Relaxed point defects in CuTaN2 (R-3m)

Each is one defect in a periodic cell, named by the atoms that it adds and removes. Nearby atoms may have rearranged, and its site needn't be the most stable one. Unless it was free, the lattice is the bulk crystal's, which may come from another functional.

One interstitial Cu atom (Cu19N36Ta18, charge +1), loosely relaxed in r2SCAN:
73
Lattice="-3.1393 -7.2499 5.7961 -7.8482 -0.9062 -5.7961 0 -9.0623 -5.7961" pbc="T T T"
N -7.78 -9.996 -9.734
Ta -7.836 -8.112 -8.83
Ta -6.359 -10.849 -8.395
N -9.381 -14.472 -7.606
N -7.894 -11.81 -7.623
N -6.286 -9.014 -7.615
N -3.15 -9.031 -7.594
N -7.885 -6.386 -7.634
Cu -10.95 -17.18 -5.789
Cu -9.456 -14.561 -5.762
Cu -7.792 -11.675 -5.779
Cu -6.319 -9.156 -5.781
Cu -3.061 -9.166 -5.752
Cu -7.769 -6.273 -5.796
Cu -4.833 -6.349 -5.781
Cu -6.579 -3.809 -5.811
Cu -4.771 -11.737 -5.735
Cu -4.714 -2.705 -4.703
N -6.269 -14.501 -3.977
N -1.612 -11.801 -3.954
N -7.899 -6.365 -3.952
N -6.301 -3.625 -3.954
N -3.123 -3.614 -3.951
N -9.411 -14.455 -3.917
N -7.889 -11.78 -3.928
N -4.681 -11.762 -3.892
N -6.248 -9.115 -3.942
N -9.401 -9.023 -3.946
N -3.174 -9.018 -3.913
N -1.609 -6.38 -3.949
N -4.685 -6.291 -3.932
Ta -6.268 -7.253 -3.155
Ta -6.313 -12.671 -3.066
Ta -1.598 -9.953 -3.117
Ta -7.84 -4.511 -3.066
Ta -1.587 -4.513 -3.098
Ta -7.833 -15.454 -2.977
Ta -7.861 -9.96 -2.926
Ta -3.161 -12.699 -2.706
Ta -4.739 -9.997 -2.678
Ta -3.108 -7.308 -2.67
Ta -4.722 -4.635 -2.677
Ta -9.41 -12.705 -2.584
Ta -9.402 -7.254 -2.63
Ta -3.068 -1.775 -2.61
N -6.314 -5.477 -1.858
N -7.791 -13.587 -1.83
N -4.719 -13.624 -1.84
N -6.306 -10.906 -1.819
N -9.445 -10.823 -1.829
N -3.094 -10.845 -1.824
N -7.801 -8.166 -1.844
N -1.533 -8.203 -1.846
N -4.763 -8.125 -1.821
N -3.095 -5.427 -1.803
N -4.714 -2.731 -1.798
N -1.506 -2.75 -1.843
Cu -4.66 -13.505 0
Cu -5.929 -11.006 -0.008
Cu -3.185 -10.935 0.015
Cu -1.66 -8.158 0
Cu -4.674 -8.101 0.027
Cu -7.894 -7.812 -0.024
Cu -3.155 -5.561 0.045
Cu -6.205 -5.496 -0.025
Cu -1.541 -2.639 -0.002
N -7.832 -8.116 1.845
N -3.088 -10.903 1.854
N -4.76 -8.182 1.875
N -3.105 -5.414 1.886
Ta -3.118 -9.066 2.715
Ta -4.644 -6.306 2.773
N -3.171 -7.261 3.957

One interstitial Ta atom (Cu18N36Ta19, charge +5), loosely relaxed in r2SCAN:
73
Lattice="-3.1393 -7.2499 5.7961 -7.8482 -0.9062 -5.7961 0 -9.0623 -5.7961" pbc="T T T"
N -7.786 -10.028 -9.718
Ta -7.829 -8.175 -8.897
Ta -6.343 -10.854 -8.409
N -7.907 -6.367 -7.652
N -9.42 -14.451 -7.633
N -7.849 -11.826 -7.608
N -3.184 -9.05 -7.585
N -6.279 -9.028 -7.634
Cu -9.505 -14.498 -5.785
Cu -4.778 -11.765 -5.765
Cu -6.227 -9.104 -5.772
Cu -0.078 -8.994 -5.759
Cu -7.816 -6.408 -5.793
Cu -4.832 -6.407 -5.762
Cu -6.867 -4.028 -5.806
Cu -7.778 -11.755 -5.748
Cu -3.15 -9.107 -5.73
N -3.235 -3.551 -4.088
N -6.118 -3.539 -4.077
N -1.61 -6.36 -3.951
N -9.395 -14.493 -3.949
N -6.268 -14.507 -3.928
N -7.902 -11.773 -3.895
N -4.739 -11.704 -3.918
N -6.246 -9.11 -3.909
N -9.388 -9.008 -3.926
N -3.182 -9.028 -3.886
N -7.89 -6.356 -3.935
N -4.688 -6.281 -3.915
Ta -6.252 -7.248 -3.153
Ta -6.299 -12.669 -3.057
Ta -3.184 -12.702 -3.102
Ta -1.634 -9.945 -3.02
Ta -1.504 -4.573 -2.964
Ta -7.856 -15.32 -2.904
Ta -7.831 -9.954 -2.886
Ta -7.931 -4.58 -2.83
Ta -9.398 -7.29 -2.682
Ta -3.107 -7.305 -2.692
Ta -9.412 -12.635 -2.632
Ta -4.723 -9.961 -2.581
Ta -4.715 -4.621 -2.647
Ta -3.044 -1.767 -2.644
N -1.533 -2.76 -1.862
N -7.819 -13.637 -1.818
N -4.699 -13.534 -1.833
N -3.079 -10.898 -1.842
N -9.417 -10.837 -1.751
N -1.535 -8.187 -1.835
N -4.754 -8.102 -1.785
N -6.301 -5.452 -1.832
N -3.085 -5.396 -1.81
N -4.697 -2.721 -1.824
N -6.341 -10.873 -1.72
N -7.839 -8.197 -1.748
Cu -4.651 -13.661 0.006
Cu -5.575 -11.225 -0.023
Cu -3.053 -10.87 0.002
Cu -1.652 -8.152 0.013
Cu -7.854 -7.403 -0.025
Cu -6.21 -5.366 0.022
Cu -3.208 -5.432 0.048
Cu -1.637 -2.716 -0.017
Cu -4.613 -8.141 0.057
Ta -7.821 -9.956 0.667
N -7.829 -8.298 1.713
N -1.53 -2.739 1.819
N -3.073 -10.908 1.851
N -4.765 -8.158 1.899
N -3.179 -5.484 1.895
Ta -3.147 -9.038 2.664
Ta -4.663 -6.284 3.111
N -3.143 -7.305 3.994

N in place of one Cu atom (Cu17N37Ta18, charge +2), loosely relaxed in r2SCAN:
72
Lattice="-3.1393 -7.2499 5.7961 -7.8482 -0.9062 -5.7961 0 -9.0623 -5.7961" pbc="T T T"
N -7.818 -9.958 -10.242
Ta -6.119 -10.967 -8.442
Ta -7.847 -7.956 -8.433
N -9.424 -14.457 -7.654
N -7.853 -11.754 -7.688
N -6.288 -9.07 -7.712
N -3.14 -9.023 -7.629
N -7.883 -6.27 -7.576
Cu -6.373 -9.084 -5.852
Cu -9.357 -14.5 -5.804
Cu -7.835 -11.655 -5.826
Cu -3.155 -9.152 -5.77
Cu -9.247 -9.109 -5.777
Cu -4.707 -6.275 -5.813
Cu -6.127 -3.755 -5.792
Cu -4.625 -11.776 -5.739
Cu -7.873 -6.324 -5.739
N -0.616 -9.367 -5.322
N -9.517 -14.495 -3.954
N -6.276 -14.476 -3.96
N -7.832 -11.812 -3.975
N -6.28 -8.993 -3.998
N -4.712 -6.414 -3.966
N -3.15 -3.59 -3.987
N -6.272 -3.532 -3.959
N -4.776 -11.827 -3.912
N -1.628 -11.693 -3.913
N -3.088 -9.119 -3.898
N -9.466 -9.047 -3.94
N -7.832 -6.369 -3.907
N -1.501 -6.388 -3.925
Ta -7.884 -15.414 -3.172
Ta -7.859 -9.948 -3.153
Ta -4.777 -9.976 -3.112
Ta -4.672 -4.617 -3.096
Ta -7.864 -4.536 -3.116
Ta -1.585 -4.486 -3.135
Ta -3.177 -12.78 -3.046
Ta -9.361 -12.61 -2.948
Ta -3.155 -7.266 -2.82
Ta -9.438 -7.248 -2.671
Ta -6.305 -7.215 -2.65
Ta -3.075 -1.762 -2.708
Ta -6.265 -12.693 -2.59
Ta -1.773 -10.088 -2.555
N -7.898 -13.634 -1.866
N -6.301 -10.819 -1.883
N -6.283 -5.376 -1.868
N -3.167 -5.416 -1.906
N -4.666 -13.623 -1.817
N -9.369 -10.874 -1.84
N -3.267 -10.918 -1.766
N -7.858 -8.212 -1.818
N -4.692 -8.185 -1.826
N -1.536 -8.174 -1.84
N -4.677 -2.788 -1.772
N -1.559 -2.78 -1.821
Cu -3.107 -5.383 -0.052
Cu -4.779 -13.436 0.028
Cu -6.326 -10.956 -0.038
Cu -7.753 -8.084 0.032
Cu -4.847 -8.1 0.021
Cu -6.332 -5.515 -0.018
Cu -1.683 -2.769 0.029
Cu -3.243 -10.954 0.052
N -3.105 -5.457 1.806
N -3.113 -10.821 1.866
N -7.856 -8.23 1.88
N -4.767 -8.201 1.871
Ta -4.725 -6.388 2.789
Ta -3.095 -9.035 3.065
N -3.159 -7.232 3.927

N in place of one Cu atom (Cu17N37Ta18, charge +4), loosely relaxed in r2SCAN:
72
Lattice="-3.1393 -7.2499 5.7961 -7.8482 -0.9062 -5.7961 0 -9.0623 -5.7961" pbc="T T T"
N -7.851 -9.902 -10.512
Ta -6.095 -10.981 -8.562
Ta -7.875 -7.976 -8.607
N -7.853 -11.693 -7.677
N -6.366 -9.102 -7.697
N -3.14 -9.048 -7.656
N -7.813 -6.349 -7.618
Cu -9.292 -14.315 -5.828
Cu -4.678 -11.753 -5.792
Cu -7.93 -11.716 -5.803
Cu -9.417 -9.068 -5.794
Cu -6.317 -9.106 -5.813
Cu -3.366 -9.061 -5.823
Cu -7.864 -6.309 -5.781
Cu -4.716 -6.28 -5.814
Cu -6.115 -3.759 -5.79
N -9.429 -14.545 -3.99
N -3.107 -9.135 -3.99
N -4.757 -6.413 -3.969
N -6.333 -14.482 -3.946
N -4.778 -11.832 -3.949
N -7.782 -11.727 -3.95
N -1.581 -11.734 -3.915
N -9.426 -9.066 -3.886
N -6.338 -8.99 -3.948
N -7.802 -6.266 -3.95
N -1.549 -6.28 -3.945
N -3.052 -3.669 -3.923
N -6.283 -3.587 -3.949
Ta -9.338 -12.685 -3.214
Ta -4.81 -9.946 -3.151
Ta -3.155 -12.718 -3.1
Ta -3.079 -7.296 -3.102
Ta -9.253 -7.154 -3.092
Ta -4.708 -4.589 -3.138
Ta -3.081 -1.797 -3.071
Ta -7.906 -15.419 -2.725
Ta -6.282 -12.635 -2.65
Ta -1.75 -10.071 -2.683
Ta -7.906 -9.928 -2.693
Ta -7.84 -4.507 -2.687
Ta -6.185 -7.272 -2.639
Ta -1.653 -4.52 -2.573
N -7.935 -13.553 -1.865
N -1.561 -8.152 -1.908
N -9.413 -5.479 -1.866
N -4.705 -13.628 -1.837
N -3.194 -10.954 -1.823
N -9.437 -10.936 -1.84
N -6.233 -10.807 -1.822
N -4.654 -8.23 -1.848
N -7.88 -8.092 -1.797
N -3.208 -5.491 -1.845
N -6.212 -5.388 -1.837
N -4.653 -2.738 -1.838
N -1.568 -2.669 -1.791
Cu -4.87 -13.457 0.005
Cu -6.273 -10.934 0.025
Cu -3.119 -10.904 0.009
Cu -7.619 -8.163 0.035
Cu -4.674 -8.119 0.016
Cu -6.311 -5.46 0.007
Cu -3.062 -5.49 0.008
Cu -1.702 -2.904 0.046
N -3.178 -10.861 1.847
N -7.851 -8.175 1.866
N -4.628 -8.117 1.897
N -3.137 -5.521 1.881
Ta -3.113 -9.22 2.836
Ta -4.884 -6.247 2.782
N -3.135 -7.296 4.505
N -3.138 -7.241 5.697

N in place of one Cu atom (Cu17N37Ta18, charge -2), loosely relaxed in r2SCAN:
72
Lattice="-3.1393 -7.2499 5.7961 -7.8482 -0.9062 -5.7961 0 -9.0623 -5.7961" pbc="T T T"
N -7.841 -9.951 -9.737
Ta -6.309 -10.881 -8.856
Ta -7.825 -8.2 -8.599
N -7.83 -11.734 -7.657
N -6.232 -9.068 -7.669
N -9.45 -14.34 -7.622
N -3.151 -9.061 -7.567
N -7.891 -6.359 -7.608
Cu -9.303 -14.385 -5.775
Cu -7.885 -11.918 -5.816
Cu -4.576 -11.721 -5.81
Cu -9.386 -9.003 -5.773
Cu -6.27 -8.969 -5.823
Cu -4.816 -6.365 -5.806
Cu -6.242 -3.828 -5.797
Cu -3.233 -9.116 -5.731
Cu -7.863 -6.363 -5.743
N -7.898 -11.812 -3.971
N -4.711 -11.743 -3.976
N -6.252 -9.083 -3.969
N -4.682 -6.358 -3.954
N -6.299 -3.657 -3.96
N -3.163 -3.62 -3.97
N -9.442 -14.505 -3.943
N -6.201 -14.535 -3.926
N -9.42 -9.033 -3.929
N -3.197 -9.045 -3.897
N -1.599 -6.402 -3.923
N -7.927 -6.326 -3.884
Ta -1.551 -4.546 -3.158
Ta -7.867 -15.41 -3.125
Ta -3.123 -12.69 -3.093
Ta -7.844 -10.037 -3.073
Ta -1.584 -9.942 -3.125
Ta -6.342 -7.241 -3.132
Ta -6.219 -12.735 -2.997
Ta -4.699 -4.533 -2.966
Ta -3.144 -7.232 -2.672
Ta -9.407 -12.695 -2.617
Ta -4.694 -9.962 -2.627
Ta -9.458 -7.295 -2.571
Ta -7.817 -4.528 -2.634
Ta -3.129 -1.825 -2.634
N -7.821 -13.657 -1.861
N -6.322 -10.873 -1.86
N -3.098 -10.892 -1.864
N -1.57 -2.831 -1.868
N -4.771 -13.423 -1.814
N -9.339 -10.885 -1.837
N -1.57 -8.187 -1.818
N -7.809 -8.144 -1.837
N -4.749 -8.135 -1.787
N -6.253 -5.479 -1.834
N -3.16 -5.419 -1.809
N -4.746 -2.759 -1.846
Cu -4.677 -13.425 0.038
Cu -3.194 -10.958 -0.016
Cu -6.138 -10.838 -0.018
Cu -7.759 -8.055 0.003
Cu -6.336 -5.56 0.019
Cu -1.721 -2.825 -0.032
Cu -4.801 -8.152 0.063
Cu -3.135 -5.491 0.069
N -3.085 -10.916 1.837
N -7.8 -8.201 1.843
N -1.554 -2.715 1.802
N -4.758 -8.175 1.907
N -3.161 -5.527 1.949
Ta -3.173 -9.033 2.812
Ta -4.641 -6.342 3.21
N -3.151 -7.6 4.119
N -3.133 -6.362 4.695

N in place of one Cu atom (Cu17N37Ta18, charge -1, atomic moments summing to 0.8 μB), loosely relaxed in r2SCAN:
72
Lattice="-3.1393 -7.2499 5.7961 -7.8482 -0.9062 -5.7961 0 -9.0623 -5.7961" pbc="T T T"
N -7.846 -9.944 -9.744
Ta -6.322 -10.877 -8.874
Ta -7.826 -8.198 -8.597
N -6.231 -9.066 -7.667
N -9.449 -14.361 -7.611
N -7.826 -11.728 -7.646
N -3.157 -9.056 -7.558
N -7.897 -6.36 -7.606
Cu -9.274 -14.384 -5.765
Cu -7.887 -11.91 -5.804
Cu -4.576 -11.705 -5.806
Cu -6.258 -8.989 -5.819
Cu -4.802 -6.362 -5.804
Cu -6.254 -3.806 -5.79
Cu -3.246 -9.127 -5.72
Cu -7.879 -6.364 -5.737
N -7.908 -11.802 -3.959
N -4.707 -11.738 -3.973
N -6.256 -9.093 -3.966
N -4.676 -6.356 -3.95
N -3.165 -3.616 -3.952
N -9.445 -14.493 -3.937
N -6.204 -14.538 -3.924
N -9.412 -9.011 -3.926
N -3.195 -9.045 -3.888
N -1.605 -6.401 -3.931
N -7.931 -6.341 -3.873
N -6.298 -3.663 -3.948
Ta -6.308 -7.253 -3.153
Ta -7.879 -15.41 -3.115
Ta -3.121 -12.697 -3.094
Ta -1.576 -9.956 -3.127
Ta -1.573 -4.559 -3.137
Ta -6.23 -12.722 -3.018
Ta -7.847 -10.033 -3.036
Ta -4.702 -4.528 -2.926
Ta -3.132 -7.237 -2.67
Ta -9.404 -12.698 -2.597
Ta -4.691 -9.97 -2.62
Ta -9.374 -7.27 -2.593
Ta -7.816 -4.514 -2.621
Ta -3.125 -1.823 -2.619
N -7.818 -13.653 -1.855
N -6.325 -10.886 -1.852
N -3.093 -10.892 -1.868
N -1.537 -2.8 -1.878
N -4.776 -13.429 -1.823
N -9.368 -10.868 -1.836
N -7.8 -8.161 -1.82
N -1.566 -8.192 -1.82
N -4.761 -8.126 -1.802
N -6.247 -5.482 -1.832
N -3.141 -5.413 -1.801
N -4.744 -2.751 -1.841
Cu -4.754 -13.421 0.029
Cu -6.144 -10.888 -0.005
Cu -3.204 -10.937 -0.027
Cu -4.786 -8.16 0.048
Cu -7.757 -8.073 0.016
Cu -1.57 -8.059 0.025
Cu -6.33 -5.558 0.02
Cu -1.635 -2.805 -0.04
Cu -3.134 -5.502 0.078
N -3.095 -10.915 1.826
N -1.541 -2.727 1.801
N -7.796 -8.202 1.853
N -4.778 -8.164 1.887
N -3.166 -5.522 1.959
Ta -3.183 -9.069 2.695
Ta -4.687 -6.333 3.183
N -3.155 -7.584 4.052
N -3.147 -6.429 4.673

N in place of one Ta atom (Cu18N37Ta17, charge -2), loosely relaxed in r2SCAN:
72
Lattice="-3.1393 -7.2499 5.7961 -7.8482 -0.9062 -5.7961 0 -9.0623 -5.7961" pbc="T T T"
N -7.88 -9.922 -9.751
Ta -6.309 -10.892 -8.962
Ta -7.865 -8.199 -8.556
N -9.445 -14.424 -7.664
N -7.806 -11.729 -7.725
N -7.742 -6.34 -7.658
N -6.297 -9.126 -7.637
N -3.114 -9.092 -7.56
Cu -8.158 -11.672 -5.939
Cu -9.435 -14.636 -5.832
Cu -4.684 -11.906 -5.805
Cu -6.356 -8.897 -5.82
Cu -7.74 -6.309 -5.818
Cu -4.716 -6.27 -5.837
Cu -6.004 -3.724 -5.792
Cu -3.097 -8.897 -5.737
N -7.797 -12.188 -4.263
N -9.433 -14.63 -3.992
N -6.054 -8.983 -4.039
N -9.524 -8.836 -4.04
N -7.879 -6.285 -3.982
N -4.698 -6.236 -3.964
N -6.241 -3.66 -3.961
N -6.234 -14.639 -3.903
N -4.771 -11.737 -3.945
N -1.599 -11.719 -3.946
N -3.147 -9.088 -3.911
N -1.525 -6.31 -3.935
N -3.042 -3.65 -3.934
Ta -9.351 -12.841 -3.257
Ta -6.346 -12.79 -3.163
Ta -3.135 -7.222 -3.174
Ta -3.185 -12.7 -3.103
Ta -6.327 -7.308 -3.048
Ta -3.08 -1.905 -3.021
Ta -7.883 -4.538 -2.864
Ta -4.857 -9.868 -2.809
Ta -7.804 -15.488 -2.657
Ta -1.667 -10 -2.689
Ta -9.319 -7.293 -2.741
Ta -1.521 -4.502 -2.654
Ta -4.733 -4.542 -2.641
N -7.848 -10.512 -2.412
N -7.874 -13.557 -1.917
N -4.742 -8.111 -1.851
N -1.626 -8.121 -1.853
N -4.684 -2.688 -1.859
N -4.704 -13.564 -1.83
N -3.211 -10.888 -1.809
N -8.993 -10.763 -1.839
N -6.652 -10.81 -1.837
N -7.749 -7.876 -1.781
N -3.11 -5.476 -1.813
N -6.316 -5.371 -1.801
N -1.571 -2.689 -1.825
Cu -4.796 -13.654 0.015
Cu -6.449 -10.977 0.028
Cu -3.092 -10.76 0.025
Cu -1.583 -8.25 -0.021
Cu -4.686 -8.151 -0.006
Cu -10.904 -8.141 0.012
Cu -7.903 -8.029 0.03
Cu -6.234 -5.509 0.041
Cu -3.199 -5.336 0.032
Cu -1.649 -2.808 0.011
N -4.685 -8.134 1.849
N -3.111 -10.865 1.886
N -7.808 -8.112 1.874
N -3.232 -5.44 1.873
Ta -3.011 -8.956 2.634
Ta -4.664 -6.315 3.133
N -3.075 -7.345 3.977

N in place of one Ta atom (Cu18N37Ta17, charge -4), loosely relaxed in r2SCAN:
72
Lattice="-3.1393 -7.2499 5.7961 -7.8482 -0.9062 -5.7961 0 -9.0623 -5.7961" pbc="T T T"
N -7.801 -10.009 -9.771
Ta -7.867 -8.189 -8.943
Ta -6.283 -10.832 -8.513
N -9.47 -14.453 -7.692
N -6.32 -9.048 -7.676
N -7.835 -11.793 -7.602
N -3.191 -9.038 -7.639
N -7.884 -6.443 -7.612
Cu -9.422 -14.581 -5.854
Cu -6.184 -3.672 -5.874
Cu -4.734 -11.756 -5.786
Cu -7.978 -11.455 -5.762
Cu -6.232 -9.197 -5.834
Cu -3.173 -9.119 -5.791
Cu -7.923 -6.25 -5.783
Cu -4.785 -6.209 -5.818
N -9.579 -8.867 -4.074
N -9.435 -14.501 -4.006
N -6.254 -14.493 -3.973
N -1.574 -11.742 -3.977
N -3.063 -9.046 -3.952
N -6.139 -8.923 -4.034
N -4.646 -6.348 -3.989
N -6.319 -3.626 -4.006
N -8.002 -11.787 -3.93
N -4.833 -11.797 -3.937
N -7.847 -6.333 -3.949
N -1.592 -6.294 -3.946
N -3.105 -3.602 -3.9
Ta -7.802 -15.403 -3.163
Ta -4.724 -4.532 -3.178
Ta -3.105 -12.684 -3.11
Ta -4.764 -9.948 -3.07
Ta -6.356 -7.38 -2.852
Ta -9.412 -7.366 -2.786
Ta -3.171 -7.26 -2.846
Ta -7.796 -4.616 -2.841
Ta -9.385 -12.744 -2.71
Ta -1.617 -9.991 -2.729
Ta -1.548 -4.547 -2.685
Ta -3.111 -1.814 -2.725
Ta -6.367 -12.461 -2.57
N -8.102 -11.101 -2.637
N -9.445 -10.841 -1.953
N -3.059 -10.956 -1.852
N -1.538 -8.138 -1.88
N -6.244 -5.389 -1.873
N -7.853 -13.747 -1.833
N -4.732 -13.581 -1.821
N -4.691 -8.133 -1.838
N -7.857 -7.964 -1.755
N -3.172 -5.44 -1.84
N -4.714 -2.763 -1.834
N -1.503 -2.689 -1.841
N -5.781 -10.853 -1.659
Cu -1.645 -8.299 -0.052
Cu -3.18 -16.232 -0.023
Cu -4.637 -13.625 0.018
Cu -3.062 -10.84 -0.003
Cu -4.659 -8.151 0.008
Cu -6.314 -5.494 -0.025
Cu -3.109 -5.308 -0.002
Cu -1.561 -2.796 -0.01
Cu -6.234 -10.984 0.074
Cu -7.855 -7.967 0.056
N -3.159 -10.955 1.844
N -4.814 -8.168 1.839
N -3.226 -5.435 1.833
N -7.846 -8.217 1.872
Ta -3.12 -9.046 2.523
Ta -4.73 -6.253 2.995
N -3.176 -7.292 3.926

N in place of one Ta atom (Cu18N37Ta17, charge -6), loosely relaxed in r2SCAN:
72
Lattice="-3.1393 -7.2499 5.7961 -7.8482 -0.9062 -5.7961 0 -9.0623 -5.7961" pbc="T T T"
N -7.767 -9.983 -9.784
Ta -7.875 -8.102 -8.846
Ta -6.244 -10.843 -8.463
N -7.887 -11.714 -7.662
N -3.143 -9.024 -7.657
N -9.406 -14.446 -7.611
N -6.234 -9.018 -7.649
N -7.884 -6.465 -7.633
Cu -7.861 -12.02 -5.864
Cu -9.124 -14.489 -5.807
Cu -4.646 -11.633 -5.778
Cu -6.071 -9.147 -5.823
Cu -3.132 -9.144 -5.824
Cu -7.917 -6.244 -5.795
Cu -4.637 -6.226 -5.806
Cu -6.409 -3.834 -5.611
N -9.667 -8.782 -4.198
N -7.62 -12.145 -4.108
N -6.236 -14.566 -3.972
N -9.404 -14.51 -3.997
N -3.12 -8.988 -3.991
N -6.142 -8.902 -4.029
N -4.593 -6.342 -3.97
N -1.566 -6.295 -3.96
N -3.102 -3.576 -3.951
N -4.654 -11.793 -3.945
N -7.791 -6.259 -3.949
N -6.276 -3.571 -3.844
Ta -1.581 -9.978 -3.198
Ta -4.663 -4.551 -3.167
Ta -7.825 -15.429 -3.062
Ta -9.296 -12.538 -3.046
Ta -4.833 -10 -3.046
Ta -9.369 -7.322 -3.034
Ta -6.32 -12.601 -2.751
Ta -6.35 -7.367 -2.829
Ta -3.082 -1.78 -2.773
Ta -3.134 -12.647 -2.691
Ta -3.153 -7.259 -2.719
Ta -7.787 -4.559 -2.671
Ta -1.483 -4.511 -2.727
N -8.945 -10.587 -2.519
N -1.509 -8.175 -1.951
N -3.039 -10.8 -1.879
N -6.178 -5.397 -1.853
N -4.671 -13.666 -1.826
N -7.888 -13.563 -1.848
N -6.016 -10.912 -1.777
N -4.703 -8.161 -1.822
N -7.879 -7.906 -1.791
N -3.148 -5.409 -1.842
N -4.672 -2.711 -1.815
N -1.606 -2.709 -1.804
N -9.84 -11.182 -1.58
Cu -1.837 -8.052 -0.169
Cu -4.775 -13.521 0.003
Cu -6.286 -11.054 0.014
Cu -3.077 -10.862 -0.028
Cu -4.599 -8.007 0.013
Cu -7.845 -7.929 0.026
Cu -6.323 -5.495 -0.022
Cu -3.063 -5.516 0.004
Cu -1.569 -2.693 0.035
Cu -0.006 -0.072 -0.03
N -3.201 -10.919 1.822
N -4.735 -8.169 1.842
N -7.856 -8.179 1.851
N -3.145 -5.318 1.852
N -1.558 -2.767 1.86
Ta -4.651 -6.316 2.716
Ta -2.979 -9.052 2.867
N -3.086 -7.28 3.925

N in place of one Ta atom (Cu18N37Ta17, charge -1, atomic moments summing to 0.8 μB), loosely relaxed in r2SCAN:
72
Lattice="-3.1393 -7.2499 5.7961 -7.8482 -0.9062 -5.7961 0 -9.0623 -5.7961" pbc="T T T"
N -7.886 -9.932 -9.761
Ta -6.313 -10.889 -8.975
Ta -7.88 -8.204 -8.595
N -9.462 -14.436 -7.677
N -7.791 -11.737 -7.712
N -6.305 -9.131 -7.658
N -7.722 -6.343 -7.66
N -3.12 -9.094 -7.577
Cu -8.086 -11.648 -5.913
Cu -9.421 -14.627 -5.849
Cu -4.7 -11.91 -5.807
Cu -6.361 -8.939 -5.843
Cu -3.07 -8.887 -5.757
Cu -7.737 -6.294 -5.818
Cu -4.722 -6.275 -5.836
Cu -6.127 -3.732 -5.766
N -7.811 -12.077 -4.193
N -6.095 -8.96 -4.06
N -9.408 -14.626 -4.012
N -9.516 -8.864 -4.05
N -7.872 -6.293 -3.977
N -4.701 -6.233 -3.964
N -6.246 -14.622 -3.914
N -4.767 -11.74 -3.949
N -1.588 -11.715 -3.94
N -3.132 -9.083 -3.932
N -1.518 -6.303 -3.935
N -6.237 -3.669 -3.938
N -3.047 -3.658 -3.894
Ta -9.361 -12.85 -3.268
Ta -6.34 -12.802 -3.176
Ta -3.14 -7.196 -3.17
Ta -3.165 -12.698 -3.104
Ta -4.774 -9.831 -2.974
Ta -6.337 -7.328 -2.983
Ta -3.115 -1.904 -2.99
Ta -9.342 -7.333 -2.8
Ta -7.887 -4.559 -2.848
Ta -7.824 -15.492 -2.65
Ta -1.628 -10.001 -2.648
Ta -4.733 -4.551 -2.645
Ta -1.501 -4.487 -2.63
N -7.811 -10.585 -2.196
N -7.875 -13.553 -1.915
N -4.729 -8.14 -1.865
N -1.614 -8.112 -1.861
N -4.681 -2.688 -1.852
N -4.731 -13.542 -1.834
N -3.205 -10.887 -1.831
N -8.975 -10.793 -1.807
N -6.615 -10.813 -1.789
N -7.783 -7.904 -1.78
N -3.102 -5.492 -1.817
N -6.316 -5.397 -1.803
N -1.529 -2.655 -1.831
Cu -3.132 -16.28 -0.005
Cu -4.8 -13.638 0.012
Cu -3.094 -10.771 0.009
Cu -1.65 -8.282 -0.034
Cu -4.673 -8.154 -0.024
Cu -7.918 -8.025 0.032
Cu -6.24 -5.502 0.036
Cu -3.189 -5.352 0.027
Cu -1.558 -2.74 0.009
Cu -6.359 -10.97 0.076
N -4.709 -8.121 1.825
N -3.125 -10.87 1.878
N -7.804 -8.115 1.871
N -3.237 -5.443 1.869
Ta -3.093 -8.943 2.582
Ta -4.67 -6.293 3.143
N -3.104 -7.35 3.957

N in place of one Ta atom (Cu18N37Ta17, charge -3, atomic moments summing to 0.8 μB), loosely relaxed in r2SCAN:
72
Lattice="-3.1393 -7.2499 5.7961 -7.8482 -0.9062 -5.7961 0 -9.0623 -5.7961" pbc="T T T"
N -7.786 -10.022 -9.791
Ta -7.899 -8.256 -8.93
Ta -6.282 -10.845 -8.515
N -9.47 -14.466 -7.679
N -6.342 -9.051 -7.684
N -7.835 -11.79 -7.574
N -3.196 -9.023 -7.639
N -7.884 -6.411 -7.597
Cu -6.177 -3.646 -5.88
Cu -9.447 -14.626 -5.841
Cu -4.7 -11.763 -5.779
Cu -6.235 -9.179 -5.839
Cu -3.146 -9.12 -5.794
Cu -7.91 -6.235 -5.77
Cu -4.791 -6.207 -5.83
Cu -8 -11.392 -5.732
N -9.583 -8.867 -4.091
N -9.443 -14.472 -4
N -6.258 -14.491 -3.976
N -1.567 -11.744 -3.959
N -3.054 -9.058 -3.954
N -6.134 -8.909 -4.039
N -4.645 -6.339 -4.003
N -1.579 -6.286 -3.952
N -6.324 -3.619 -4.004
N -4.824 -11.799 -3.932
N -7.965 -11.684 -3.886
N -7.849 -6.33 -3.938
N -3.099 -3.599 -3.895
Ta -7.784 -15.404 -3.151
Ta -4.741 -4.531 -3.178
Ta -3.119 -12.694 -3.103
Ta -4.766 -9.941 -3.08
Ta -3.176 -7.254 -2.902
Ta -9.488 -12.848 -2.753
Ta -9.393 -7.368 -2.804
Ta -6.354 -7.377 -2.836
Ta -7.811 -4.616 -2.809
Ta -1.63 -10.02 -2.721
Ta -1.598 -4.538 -2.696
Ta -3.124 -1.81 -2.707
Ta -6.356 -12.46 -2.556
N -8.112 -11.164 -2.6
N -9.339 -10.834 -1.979
N -1.522 -8.132 -1.895
N -6.23 -5.387 -1.873
N -7.871 -13.727 -1.847
N -4.719 -13.585 -1.826
N -3.066 -10.956 -1.836
N -4.675 -8.126 -1.849
N -7.858 -7.983 -1.759
N -3.173 -5.454 -1.84
N -4.711 -2.763 -1.827
N -1.505 -2.687 -1.838
N -5.789 -10.834 -1.667
Cu -1.659 -8.286 -0.072
Cu -3.188 -16.276 -0.041
Cu -4.628 -13.646 0.013
Cu -3.065 -10.818 0.008
Cu -4.691 -8.15 -0.002
Cu -6.317 -5.502 -0.025
Cu -3.109 -5.309 -0.004
Cu -1.561 -2.781 0
Cu -6.218 -10.935 0.075
Cu -7.844 -8 0.053
N -4.81 -8.167 1.833
N -3.224 -5.436 1.829
N -3.139 -10.952 1.857
N -7.84 -8.216 1.875
Ta -3.128 -9.03 2.517
Ta -4.72 -6.263 2.979
N -3.168 -7.317 3.91
